Relaxed structures from a DFT study of these cases:
- an O vacancy with added 2 F near the interface of amorphous HfO2 on amorphous SiO2
- an O vacancy near the interface of amorphous HfO2 on amorphous SiO2

They can include metastable forms and reference structures, such as a clean host or a free molecule. Learned potentials proposed many of the starting structures, and made any amorphous part.

A periodic cell (F2Hf40O149Si35), relaxed in r2SCAN:
226
Lattice="11 0 0 0 11 0 0 0 24.3671" pbc="T T T"
O 7.045 3.658 0.096
Si 8.028 2.348 0.189
Hf 8.057 7.348 0.15
Hf 3.266 10.72 0.261
O 0.792 8.617 0.476
O 1.202 3.274 0.56
O 7.067 1.206 0.908
Hf 4.348 7.589 0.931
O 9.346 2.797 1.066
Hf 10.616 4.651 1.14
O 1.546 0.235 1.307
O 8.737 5.733 1.338
O 6.27 8.008 1.282
Hf 10.79 10.217 1.25
O 9.063 8.668 1.456
Hf 7.33 10.07 1.527
O 3.96 0.841 1.869
O 3.398 9.247 1.898
O 9.13 0.159 1.982
Hf 2.242 2.123 2.067
O 0.601 5.946 2.324
O 4.201 3.302 2.4
O 3.423 6.69 2.477
Hf 5.687 1.909 2.624
O 7.421 2.932 2.918
O 5.856 10.783 2.896
O 0.293 1.7 3.015
Hf 7.846 4.915 3.032
O 0.24 9.102 2.99
Hf 9.321 1.914 3.108
O 9.828 4.165 3.214
Hf 1.672 7.636 3.272
O 1.801 3.681 3.375
O 7.662 9.247 3.381
O 5.9 5.412 3.455
Hf 3.707 10.467 3.514
Hf 3.878 4.953 3.57
Hf 9.405 8.286 3.564
O 2.598 1.069 3.944
O 8.248 6.647 4.06
O 8.278 0.62 4.386
Hf 0.367 5.059 4.357
O 2.763 8.806 4.504
O 5.449 1.699 4.587
O 2.214 6.03 4.622
O 10.944 7.118 4.56
Hf 6.691 10.212 4.856
Hf 1.157 2.069 4.992
O 10.016 2.41 5.2
O 4.699 10.25 5.208
O 3.938 3.924 5.306
O 7.596 4.426 5.28
Hf 6.588 6.314 5.407
O 6.173 8.274 5.356
O 9.341 8.987 5.484
O 0.33 0.233 5.631
O 4.556 6.339 5.599
O 1.304 3.943 5.809
Hf 9.271 0.387 6.117
O 10.146 5.309 6.075
Hf 4.181 8.418 6.135
Hf 4.512 2.22 6.274
Hf 8.961 3.683 6.495
O 2.491 1.691 6.594
Hf 2.827 5.235 6.579
Hf 9.905 7.282 6.561
O 7.382 10.66 6.711
O 7.906 6.688 6.975
Hf 0.974 10.133 7.138
O 8.433 1.862 7.18
O 0.652 8.124 7.214
O 2.917 9.85 7.213
O 4.979 0.615 7.477
O 6.004 2.915 7.524
O 3.226 7.08 7.509
O 9.949 10.342 7.764
O 3.469 3.754 7.917
O 5.133 8.811 7.888
O 0.058 3.022 8.008
O 1.306 5.534 8.005
Hf 6.838 0.989 8.222
O 5.689 5.763 8.345
O 8.815 4.298 8.444
Hf 1.882 2.287 8.479
O 1.076 0.408 8.696
O 9.834 6.703 8.738
Hf 1.739 7.376 8.94
Hf 4.039 10.445 8.881
Hf 7.736 6.066 8.974
Hf 10.813 4.651 9.12
Hf 5.19 3.913 9.169
Hf 4.846 7.433 9.301
O 3.467 1.429 9.447
O 8.5 1.066 9.644
O 3.16 8.703 9.601
O 6.119 10.497 9.584
O 6.886 7.693 9.741
Hf 10.187 10.742 9.735
O 0.424 8.884 9.767
O 6.04 2.17 10.012
O 3.351 6.178 10.023
O 1.418 3.551 10.249
O 6.919 4.548 10.157
Hf 8.049 2.886 10.538
O 0.793 6.185 10.505
O 8.991 9.264 10.602
O 9.884 3.707 10.819
Hf 10.248 7.618 10.77
O 4.037 3.778 10.934
F 8.709 6.283 10.957
Hf 7.004 9.415 10.975
O 10.916 0.897 11.101
O 3.885 10.688 11.179
O 5.108 8.372 11.26
Hf 4.214 1.765 11.367
Hf 2.51 5.08 11.445
Hf 0.287 2.631 11.842
Si 4.1 9.364 12.076
O 2.405 1.939 12.315
O 7.338 10.869 12.261
O 7.938 2.421 12.403
O 10.774 7.72 12.623
O 2.823 8.724 12.836
O 5.472 1.659 12.854
Si 7.024 1.24 13.05
O 0.986 4.34 12.976
O 3.339 5.888 13.06
O 7.279 8.22 13.318
O 5.083 9.837 13.306
O 0.333 1.902 13.726
Si 1.857 1.434 13.798
O 1.971 10.858 13.947
O 8.043 5.758 14.032
Si 10.916 7.562 14.211
Si 5.963 8.818 14.18
O 5.123 7.444 14.33
Si 2.304 9.338 14.264
O 9.689 3.896 14.374
Si 0.232 4.479 14.446
Si 4.216 6.087 14.389
Si 8.081 7.306 14.429
O 7.396 1.112 14.621
O 5.081 4.717 14.597
O 0.255 6.077 14.676
O 9.472 7.976 14.816
O 1.012 8.568 14.794
O 2.788 2.169 14.87
Si 8.462 4.62 15.138
O 6.714 9.699 15.32
O 3.391 9.281 15.464
O 7.188 3.784 15.697
Si 7.547 0.035 15.793
O 0.793 3.884 15.839
O 3.418 6.276 15.806
F 7.258 7.331 15.786
Si 5.58 3.927 15.932
O 4.932 2.459 16.209
O 9.124 10.965 16.226
Si 3.394 1.974 16.352
O 9.105 5.354 16.433
O 3.085 0.472 16.828
O 0.284 1.431 16.834
Si 3.385 9.903 16.962
Si 0.914 2.923 17.129
O 6.846 0.422 17.195
O 5.059 4.797 17.218
Si 4.168 6.164 17.248
Si 9.973 0.662 17.431
O 2.516 2.86 17.39
O 5.248 7.333 17.535
O 4.811 9.855 17.629
O 2.424 9.019 17.91
Si 8.914 5.689 17.996
Si 6.171 10.385 18.221
O 9.155 1.814 18.254
O 7.593 6.502 18.286
O 3.055 6.413 18.402
O 0.186 3.451 18.486
O 10.183 6.552 18.482
O 7.024 9.033 18.509
Si 6.437 7.521 18.616
O 10.338 10.551 18.56
O 8.735 4.326 18.83
Si 2.596 7.855 19.039
Si 9.715 3.088 19.091
O 5.919 0.172 19.593
O 1.18 7.652 19.72
Si 10.65 7.231 19.864
O 5.924 7.157 20.113
Si 9.879 10.191 20.079
O 3.63 8.358 20.2
O 9.829 8.585 20.221
O 8.414 10.768 20.432
Si 7.007 0.497 20.726
O 9.694 2.836 20.704
O 7.203 2.089 20.801
O 10.458 6.157 21.071
Si 4.721 7.565 21.113
O 10.935 10.875 21.112
Si 8.364 2.839 21.639
O 3.952 6.277 21.728
O 7.825 4.31 22.031
O 6.372 10.995 22.113
O 5.4 8.519 22.258
O 1.054 7.487 22.529
Si 0.434 0.297 22.585
O 0.99 1.84 22.594
Si 10.678 6.566 22.63
O 5.215 4.21 22.686
O 2.614 4.087 22.784
Si 3.89 5.129 22.891
O 1.741 10.252 22.93
O 8.559 2.027 23.045
Si 6.126 9.734 23.056
Si 6.701 4.615 23.172
O 9.443 7.436 23.151
Si 1.962 2.785 23.514
Si 1.621 8.629 23.481
O 6.773 6.151 23.584
O 10.839 5.333 23.673
O 7.501 9.332 23.828
O 10.423 10.947 23.767
O 3.198 8.577 23.851
O 3.064 1.765 24.135
O 3.944 5.903 24.304
O 5.221 10.236 24.315

A periodic cell (F2Hf40O149Si35), relaxed in r2SCAN:
226
Lattice="11 0 0 0 11 0 0 0 24.3671" pbc="T T T"
O 7.038 3.657 0.098
Si 8.005 2.338 0.192
Hf 8.036 7.358 0.159
Hf 3.273 10.747 0.246
O 0.777 8.644 0.514
O 1.188 3.268 0.583
O 7.037 1.21 0.918
Hf 4.321 7.601 0.925
O 9.33 2.781 1.062
Hf 10.591 4.643 1.145
O 1.551 0.246 1.311
O 6.244 8.029 1.264
Hf 10.784 10.258 1.302
O 8.72 5.743 1.354
O 9.031 8.672 1.475
Hf 7.304 10.085 1.533
O 3.939 0.877 1.873
O 3.436 9.284 1.863
O 9.086 0.157 1.998
Hf 2.201 2.117 2.106
O 0.602 5.911 2.319
O 4.157 3.338 2.458
O 3.391 6.71 2.474
Hf 5.652 1.937 2.65
O 7.391 2.955 2.918
O 5.832 10.809 2.902
O 0.246 1.605 3.034
O 0.212 9.114 3.018
Hf 9.293 1.913 3.125
Hf 7.837 4.929 3.051
O 9.8 4.155 3.215
Hf 1.615 7.614 3.279
O 1.681 3.612 3.429
O 7.623 9.268 3.401
O 5.896 5.454 3.455
Hf 3.686 10.472 3.505
Hf 3.908 5.021 3.608
Hf 9.369 8.314 3.581
O 2.58 1.069 3.973
O 8.223 6.67 4.088
O 8.261 0.641 4.41
Hf 0.351 5.021 4.37
O 10.891 7.091 4.524
O 2.76 8.795 4.456
O 5.44 1.715 4.613
O 2.181 6.024 4.627
Hf 6.661 10.248 4.874
Hf 1.143 2.05 5.045
O 10.012 2.43 5.224
O 4.666 10.266 5.205
O 3.905 3.934 5.316
O 7.568 4.442 5.287
Hf 6.577 6.344 5.432
O 6.148 8.297 5.375
O 9.343 9.008 5.513
O 4.528 6.345 5.551
O 0.327 0.227 5.727
O 1.288 3.945 5.86
O 10.138 5.298 6.085
Hf 4.139 8.438 6.112
Hf 9.264 0.402 6.152
Hf 4.493 2.245 6.3
Hf 8.926 3.7 6.51
Hf 9.899 7.273 6.541
Hf 2.806 5.224 6.596
O 2.473 1.73 6.654
O 7.362 10.681 6.727
O 7.907 6.697 6.984
O 0.672 8.06 7.102
O 8.415 1.885 7.192
O 2.861 9.857 7.198
Hf 0.899 10.081 7.253
O 4.948 0.64 7.474
O 5.997 2.931 7.544
O 3.236 7.078 7.502
O 3.47 3.773 7.948
O 5.088 8.855 7.858
O 9.921 10.471 7.854
O 0.052 3.037 8.109
O 1.309 5.535 8.061
Hf 6.821 1.016 8.235
O 5.695 5.768 8.315
Hf 1.872 2.304 8.543
O 8.813 4.316 8.458
O 1.144 0.401 8.792
O 9.848 6.722 8.766
Hf 1.74 7.392 8.916
Hf 3.977 10.48 8.864
Hf 7.744 6.099 8.987
Hf 5.202 3.949 9.187
Hf 10.8 4.7 9.162
Hf 4.823 7.458 9.251
O 3.484 1.465 9.503
O 0.422 8.903 9.482
O 6.04 10.544 9.55
O 3.15 8.729 9.602
O 8.469 1.093 9.667
O 6.815 7.709 9.67
Hf 10.231 10.786 9.843
O 3.363 6.188 10.004
O 6.054 2.215 10.05
O 6.938 4.587 10.178
O 1.413 3.685 10.32
O 8.877 9.234 10.278
Hf 8.08 2.908 10.551
O 0.814 6.374 10.612
Hf 10.28 7.788 10.761
O 9.847 3.895 10.899
F 8.665 6.483 10.943
Hf 6.988 9.434 10.854
O 10.836 1.209 11.015
O 4.075 3.822 10.966
O 5.114 8.387 11.248
O 3.936 10.722 11.277
Hf 4.255 1.795 11.399
Hf 2.587 5.144 11.471
F 10.811 9.497 11.778
Hf 0.269 2.823 11.912
Si 4.162 9.373 12.122
O 7.355 10.838 12.196
O 2.427 2.066 12.322
O 7.981 2.398 12.418
O 2.834 8.737 12.807
O 5.52 1.631 12.89
O 9.993 7.234 12.893
Si 7.072 1.189 13.027
O 3.52 5.968 13.035
O 7.396 8.203 13.032
O 1.073 4.492 13.082
O 5.156 9.707 13.405
Si 8.51 7.24 13.714
Si 1.891 1.53 13.788
O 0.363 1.991 13.759
O 2.069 10.953 13.886
O 7.862 5.831 14.108
Si 6.178 8.695 14.117
Si 2.21 9.401 14.154
O 9.741 4.133 14.316
Si 4.372 6.053 14.385
O 5.443 7.304 14.441
Si 10.77 7.556 14.406
O 0.755 8.778 14.436
Si 0.312 4.602 14.538
O 7.478 0.957 14.581
O 5.109 4.611 14.588
O 2.817 2.234 14.891
O 0.439 6.202 14.878
O 9.291 7.861 15.029
Si 8.457 4.7 15.144
O 7.033 9.445 15.266
O 3.142 9.178 15.449
O 7.246 3.768 15.695
Si 7.718 10.879 15.734
O 3.521 6.271 15.766
O 0.785 3.916 15.916
Si 5.628 3.865 15.937
O 4.985 2.4 16.239
O 9.285 10.916 16.191
Si 3.426 1.962 16.358
O 9.139 5.38 16.434
O 3.091 0.449 16.783
O 0.357 1.436 16.853
Si 3.368 9.872 16.894
O 6.978 0.274 17.108
Si 0.963 2.926 17.18
O 5.1 4.759 17.206
Si 4.218 6.135 17.229
O 4.885 9.814 17.349
Si 10.044 0.66 17.427
O 2.568 2.852 17.414
O 5.307 7.287 17.532
Si 8.972 5.702 17.999
O 2.489 9.041 17.96
Si 6.169 10.333 18.121
O 9.187 1.819 18.205
O 7.655 6.54 18.226
O 3.083 6.407 18.358
O 0.224 3.424 18.543
O 10.246 6.552 18.488
O 6.969 9.002 18.581
O 10.399 10.57 18.575
Si 6.457 7.472 18.65
O 8.775 4.335 18.82
Si 2.649 7.837 19.043
Si 9.726 3.074 19.093
O 5.884 0.202 19.443
O 1.239 7.634 19.741
Si 10.699 7.236 19.878
O 5.96 7.044 20.134
Si 9.877 10.201 20.073
O 3.717 8.321 20.176
O 9.869 8.592 20.205
O 8.384 10.757 20.328
Si 6.961 0.465 20.617
O 9.647 2.797 20.696
O 7.158 2.052 20.768
O 10.471 6.166 21.079
Si 4.756 7.5 21.125
O 10.871 10.895 21.153
Si 8.309 2.799 21.626
O 3.932 6.24 21.716
O 7.777 4.275 22.008
O 6.327 10.898 21.975
O 5.42 8.441 22.283
Si 0.393 0.311 22.621
O 0.944 1.855 22.617
Si 10.66 6.572 22.645
O 1.025 7.507 22.56
O 5.189 4.195 22.711
O 2.578 4.09 22.793
Si 3.863 5.115 22.903
O 1.703 10.268 22.945
O 8.503 1.997 23.037
Si 6.123 9.713 23.021
O 9.416 7.438 23.15
Si 6.683 4.603 23.174
Si 1.937 2.786 23.528
Si 1.593 8.652 23.511
O 6.774 6.139 23.581
O 10.816 5.333 23.68
O 3.176 8.592 23.844
O 7.492 9.35 23.82
O 10.395 10.964 23.812
O 3.058 1.768 24.107
O 5.21 10.277 24.244
O 3.919 5.912 24.3

A periodic cell (F2Hf40O149Si35, charge +1, net moment 1 μB), relaxed in r2SCAN:
226
Lattice="11 0 0 0 11 0 0 0 24.3671" pbc="T T T"
O 6.999 3.704 0.06
Hf 8.022 7.37 0.13
Si 7.958 2.388 0.172
Hf 3.286 10.789 0.21
O 1.197 3.262 0.606
O 0.78 8.739 0.562
O 6.997 1.277 0.933
Hf 4.319 7.626 0.886
O 9.282 2.813 1.061
Hf 10.563 4.626 1.121
O 6.233 8.027 1.217
O 1.609 0.304 1.258
Hf 10.796 10.409 1.347
O 9.033 8.74 1.382
O 8.717 5.843 1.476
Hf 7.241 10.108 1.463
O 3.954 0.913 1.881
O 3.395 9.287 1.884
O 9 0.162 1.991
Hf 2.21 2.108 2.108
O 0.667 5.84 2.276
O 4.136 3.4 2.521
O 3.446 6.722 2.473
Hf 5.64 1.986 2.688
O 0.166 1.436 2.944
O 5.831 10.827 2.928
O 7.37 3.035 2.981
O 0.207 9.184 2.991
Hf 9.224 1.897 3.109
O 9.82 4.124 3.214
Hf 7.905 4.998 3.207
Hf 1.649 7.689 3.198
O 7.524 9.157 3.28
Hf 9.332 8.332 3.386
Hf 3.741 10.464 3.493
O 1.548 3.446 3.553
O 5.992 5.511 3.634
Hf 4.024 5.119 3.663
O 2.518 0.969 3.945
Hf 0.386 5.026 4.274
O 8.37 6.698 4.313
O 10.934 7.145 4.337
O 8.182 0.626 4.39
O 2.783 8.76 4.464
O 5.33 1.73 4.621
O 2.199 5.985 4.611
Hf 6.702 10.123 4.844
Hf 1.087 1.882 5.026
O 10.011 2.328 5.184
O 4.707 10.196 5.217
O 3.838 3.898 5.313
O 9.242 9.136 5.301
O 7.681 4.46 5.443
O 6.183 8.187 5.452
O 4.512 6.303 5.551
Hf 6.595 6.237 5.739
O 0.258 0.14 5.778
O 1.283 3.852 5.868
O 10.23 5.331 5.95
Hf 9.181 0.37 6.142
Hf 4.177 8.397 6.108
Hf 9.874 7.355 6.152
Hf 4.44 2.218 6.338
Hf 9.145 3.661 6.556
Hf 2.855 5.221 6.59
O 2.408 1.634 6.661
O 7.292 10.693 6.706
O 0.478 8.128 7.04
O 8.142 6.835 7.062
O 8.398 1.907 7.2
O 2.721 9.656 7.418
Hf 0.781 10.161 7.423
O 4.853 0.582 7.507
O 3.354 7.008 7.51
O 5.917 2.912 7.566
O 0.138 3.222 7.848
O 3.457 3.751 7.949
O 1.273 5.647 7.899
O 5.123 8.822 7.853
O 9.78 10.428 7.895
O 5.943 5.798 8.01
Hf 6.739 1.028 8.224
O 9.003 4.392 8.426
Hf 1.895 2.333 8.534
Hf 1.771 7.518 8.659
O 0.826 0.626 8.895
Hf 4.026 10.365 8.949
Hf 7.874 6.075 8.951
Hf 10.902 4.838 9.249
Hf 5.244 4.013 9.264
Hf 4.975 7.414 9.274
O 9.821 6.651 9.437
O 0.551 9.015 9.41
O 3.358 1.316 9.478
O 8.28 1.012 9.618
O 6.045 10.473 9.572
O 3.26 8.497 9.684
O 6.954 7.581 9.842
O 3.987 5.794 9.941
Hf 10.058 10.944 9.903
O 5.969 2.208 10.058
O 7.056 4.551 10.108
O 1.426 3.676 10.257
O 1.228 6.405 10.36
O 8.976 9.217 10.477
Hf 8.25 2.823 10.638
O 9.897 4.092 10.949
Hf 10.619 7.985 10.864
Hf 7.041 9.418 10.94
O 10.136 1.592 11.02
O 4.026 3.673 11.016
O 3.882 10.62 11.227
O 5.161 8.366 11.269
Hf 4.244 1.702 11.363
Hf 2.72 5.19 11.38
F 10.982 10.008 11.598
Hf 0.322 2.866 11.932
F 8.903 6.715 11.942
Si 4.165 9.319 12.14
O 2.325 1.936 12.238
O 7.36 10.912 12.175
O 7.8 2.498 12.468
O 0.35 7.407 12.59
O 5.414 1.554 12.921
O 2.884 8.683 12.895
O 3.507 5.946 13.016
O 7.248 8.241 12.969
Si 6.988 1.211 13.063
O 0.983 4.436 13.126
Si 8.325 7.111 13.403
O 5.156 9.759 13.39
O 0.303 1.867 13.674
Si 1.844 1.438 13.751
O 2.095 10.885 13.916
O 7.687 5.823 14.077
Si 6.123 8.715 14.133
Si 0.071 7.517 14.158
O 9.462 7.802 14.276
Si 2.298 9.352 14.269
O 9.645 4.202 14.398
Si 4.341 6.058 14.391
O 5.38 7.325 14.408
O 7.434 0.944 14.593
Si 0.237 4.604 14.593
O 5.083 4.627 14.595
O 2.754 2.208 14.827
O 0.906 8.733 14.772
O 0.405 6.17 14.957
Si 8.351 4.801 15.18
O 7.03 9.406 15.273
O 3.347 9.194 15.486
O 7.21 3.804 15.753
O 3.52 6.3 15.783
Si 7.66 10.864 15.751
O 0.676 3.825 15.928
Si 5.588 3.876 15.95
O 4.96 2.398 16.162
O 9.212 10.87 16.237
Si 3.411 1.956 16.285
O 8.906 5.683 16.408
O 3.16 0.446 16.752
O 0.346 1.341 16.865
Si 3.377 9.877 16.95
O 6.839 0.264 17.075
Si 0.943 2.841 17.178
O 5.022 4.723 17.228
Si 4.27 6.173 17.229
O 2.552 2.824 17.354
O 5.507 7.2 17.44
Si 10.025 0.586 17.454
O 4.808 9.712 17.608
O 2.37 9.1 17.945
Si 8.963 5.736 18.017
O 9.18 1.738 18.246
Si 6.16 10.314 18.172
O 3.193 6.55 18.377
O 10.297 6.505 18.48
O 7.045 9.011 18.55
O 0.257 3.319 18.57
O 8.818 4.262 18.627
O 7.741 6.529 18.624
O 10.365 10.495 18.603
Si 6.497 7.491 18.688
Si 2.615 7.928 19.049
Si 9.734 3.029 19.066
O 5.91 0.186 19.491
O 1.235 7.615 19.756
Si 10.701 7.208 19.875
O 5.829 7.166 20.122
Si 9.859 10.16 20.111
O 3.61 8.465 20.228
O 9.863 8.551 20.244
O 8.375 10.721 20.421
Si 6.969 0.474 20.663
O 9.63 2.852 20.683
O 7.163 2.063 20.762
O 10.497 6.141 21.087
Si 4.649 7.601 21.128
O 10.858 10.891 21.171
Si 8.298 2.836 21.609
O 3.847 6.321 21.713
O 7.749 4.31 21.973
O 6.285 10.967 22.03
O 5.349 8.497 22.309
Si 0.382 0.347 22.623
O 0.944 1.888 22.615
Si 10.654 6.576 22.641
O 1.011 7.522 22.621
O 5.153 4.261 22.652
O 2.545 4.136 22.801
Si 3.825 5.171 22.872
O 8.485 2.043 23.031
Si 6.101 9.74 23.026
O 1.691 10.306 22.952
Si 6.648 4.641 23.127
O 9.403 7.435 23.132
Si 1.944 2.81 23.522
Si 1.564 8.7 23.54
O 6.762 6.17 23.552
O 10.771 5.33 23.682
O 10.399 0.041 23.84
O 3.16 8.652 23.848
O 7.486 9.355 23.78
O 3.093 1.8 24.068
O 3.903 5.946 24.284
O 5.252 10.277 24.326

A periodic cell (F2Hf40O149Si35), relaxed in r2SCAN:
226
Lattice="11 0 0 0 11 0 0 0 24.3671" pbc="T T T"
O 7.005 3.715 0.048
Hf 8.041 7.369 0.148
Si 7.959 2.397 0.175
Hf 3.315 10.802 0.194
O 1.215 3.257 0.554
O 0.807 8.766 0.595
O 6.992 1.291 0.927
Hf 4.335 7.642 0.875
O 9.286 2.818 1.053
Hf 10.604 4.617 1.14
O 1.647 0.314 1.234
O 6.252 8.027 1.208
O 9.037 8.747 1.387
Hf 10.818 10.468 1.392
O 8.73 5.851 1.483
Hf 7.247 10.114 1.466
O 3.983 0.933 1.852
O 3.438 9.312 1.859
O 8.984 0.174 1.984
Hf 2.23 2.125 2.076
O 0.692 5.867 2.245
O 4.162 3.417 2.51
O 3.468 6.741 2.451
Hf 5.652 1.996 2.691
O 0.146 1.378 2.882
O 5.836 10.834 2.923
O 7.378 3.053 2.973
O 0.207 9.206 3.001
Hf 9.23 1.908 3.108
O 9.835 4.136 3.209
Hf 7.931 5.01 3.22
Hf 1.638 7.684 3.166
O 7.526 9.166 3.285
O 1.5 3.452 3.407
Hf 9.34 8.347 3.389
Hf 3.738 10.484 3.483
O 6.017 5.532 3.625
Hf 4.049 5.141 3.656
O 2.537 1.018 3.924
Hf 0.427 5.012 4.293
O 8.375 6.718 4.328
O 10.934 7.14 4.318
O 8.184 0.638 4.384
O 2.78 8.775 4.426
O 5.351 1.723 4.624
O 2.216 6.012 4.566
Hf 6.694 10.135 4.844
Hf 1.123 1.979 5.015
O 10.02 2.343 5.165
O 4.699 10.199 5.203
O 3.878 3.902 5.286
O 9.267 9.158 5.296
O 6.178 8.196 5.441
O 7.694 4.467 5.454
O 4.518 6.303 5.532
Hf 6.592 6.249 5.735
O 0.283 0.201 5.783
O 1.286 3.885 5.815
O 10.222 5.347 5.955
Hf 9.202 0.386 6.123
Hf 9.865 7.35 6.141
Hf 4.154 8.386 6.082
Hf 4.446 2.234 6.333
Hf 9.165 3.672 6.563
Hf 2.792 5.168 6.553
O 2.414 1.665 6.655
O 7.305 10.695 6.7
O 0.481 8.11 7.025
O 8.132 6.865 7.067
O 8.399 1.913 7.185
O 2.733 9.676 7.372
Hf 0.788 10.148 7.383
O 4.86 0.587 7.494
O 3.299 7.001 7.455
O 5.923 2.917 7.565
O 5.108 8.813 7.829
O 3.455 3.751 7.938
O 1.253 5.608 7.936
O 9.794 10.441 7.879
O 5.935 5.809 8.01
O 0.062 3.131 8.091
Hf 6.748 1.027 8.21
O 8.969 4.413 8.418
Hf 1.862 2.335 8.52
Hf 1.756 7.488 8.651
O 0.896 0.556 8.89
Hf 7.871 6.087 8.949
Hf 4.003 10.38 8.921
Hf 5.245 4.019 9.249
Hf 10.888 4.797 9.275
Hf 4.966 7.425 9.256
O 0.535 8.987 9.393
O 3.37 1.336 9.48
O 9.805 6.642 9.462
O 8.285 0.991 9.616
O 6.028 10.472 9.555
O 3.249 8.504 9.653
O 6.94 7.594 9.84
O 3.974 5.805 9.922
Hf 10.089 10.934 9.881
O 5.99 2.213 10.052
O 7.05 4.559 10.11
O 1.448 3.701 10.328
O 1.234 6.42 10.384
O 8.982 9.223 10.477
Hf 8.245 2.815 10.618
Hf 10.62 7.972 10.86
Hf 7.04 9.427 10.911
O 10.169 1.582 10.996
O 4.051 3.687 11.015
O 9.874 4.084 10.988
O 3.867 10.628 11.225
Hf 4.24 1.712 11.348
O 5.149 8.376 11.265
Hf 2.723 5.196 11.36
F 0.005 9.996 11.588
Hf 0.313 2.87 11.944
F 8.886 6.706 11.952
Si 4.153 9.328 12.133
O 7.337 10.894 12.186
O 2.336 1.943 12.256
O 7.812 2.477 12.453
O 0.328 7.391 12.604
O 5.411 1.561 12.918
O 2.869 8.684 12.888
O 3.488 5.938 13.03
O 7.232 8.237 12.963
Si 6.98 1.207 13.053
O 0.947 4.425 13.173
Si 8.309 7.112 13.405
O 5.13 9.76 13.399
O 0.299 1.845 13.68
Si 1.844 1.437 13.755
O 2.108 10.886 13.935
O 7.674 5.825 14.088
Si 6.108 8.715 14.12
Si 0.049 7.515 14.166
O 9.44 7.807 14.285
Si 2.287 9.347 14.264
Si 4.328 6.059 14.395
O 5.368 7.325 14.409
O 9.622 4.196 14.466
O 7.43 0.95 14.589
Si 0.215 4.607 14.63
O 5.073 4.63 14.614
O 2.737 2.21 14.847
O 0.89 8.736 14.768
O 0.372 6.177 14.99
Si 8.326 4.821 15.211
O 7.018 9.407 15.262
O 3.326 9.174 15.492
Si 7.646 10.864 15.74
O 7.193 3.818 15.788
O 3.522 6.307 15.799
O 0.671 3.834 15.966
Si 5.571 3.877 15.966
O 4.954 2.395 16.171
O 9.194 10.863 16.244
Si 3.407 1.949 16.294
O 8.854 5.733 16.434
O 3.181 0.434 16.757
O 0.337 1.332 16.867
Si 3.373 9.864 16.95
O 6.812 0.26 17.06
Si 0.94 2.827 17.194
O 4.992 4.708 17.249
Si 4.283 6.178 17.237
O 2.548 2.8 17.376
O 5.558 7.163 17.428
Si 10.015 0.578 17.456
O 4.804 9.67 17.609
Si 8.964 5.743 18.039
O 2.358 9.116 17.959
O 9.169 1.73 18.247
Si 6.154 10.299 18.159
O 3.224 6.585 18.39
O 10.316 6.489 18.493
O 7.059 9.007 18.527
O 0.259 3.292 18.592
O 8.826 4.252 18.609
O 10.363 10.491 18.606
O 7.769 6.532 18.707
Si 6.516 7.488 18.693
Si 9.728 3.018 19.069
Si 2.62 7.95 19.065
O 5.905 0.17 19.481
O 1.244 7.612 19.766
Si 10.711 7.201 19.889
O 5.812 7.193 20.113
Si 9.857 10.153 20.115
O 3.604 8.498 20.247
O 9.866 8.543 20.241
O 8.367 10.708 20.408
Si 6.964 0.464 20.654
O 7.158 2.053 20.75
O 9.619 2.846 20.683
O 10.513 6.14 21.103
Si 4.645 7.62 21.135
O 10.841 10.883 21.183
Si 8.285 2.83 21.609
O 3.844 6.331 21.695
O 7.742 4.308 21.956
O 6.283 10.959 22.019
O 5.362 8.495 22.314
Si 0.385 0.346 22.63
O 0.954 1.884 22.576
O 5.16 4.279 22.638
O 1.014 7.529 22.648
Si 10.661 6.579 22.661
O 2.554 4.14 22.762
Si 3.827 5.182 22.858
O 1.69 10.305 22.943
O 8.473 2.04 23.027
Si 6.125 9.736 23.028
Si 6.654 4.654 23.121
O 9.408 7.443 23.13
Si 1.961 2.806 23.48
O 6.778 6.182 23.54
Si 1.568 8.713 23.562
O 10.772 5.33 23.692
O 3.171 8.663 23.835
O 7.511 9.359 23.771
O 10.416 0.063 23.862
O 3.12 1.798 24.005
O 3.902 5.959 24.265
O 5.28 10.276 24.324
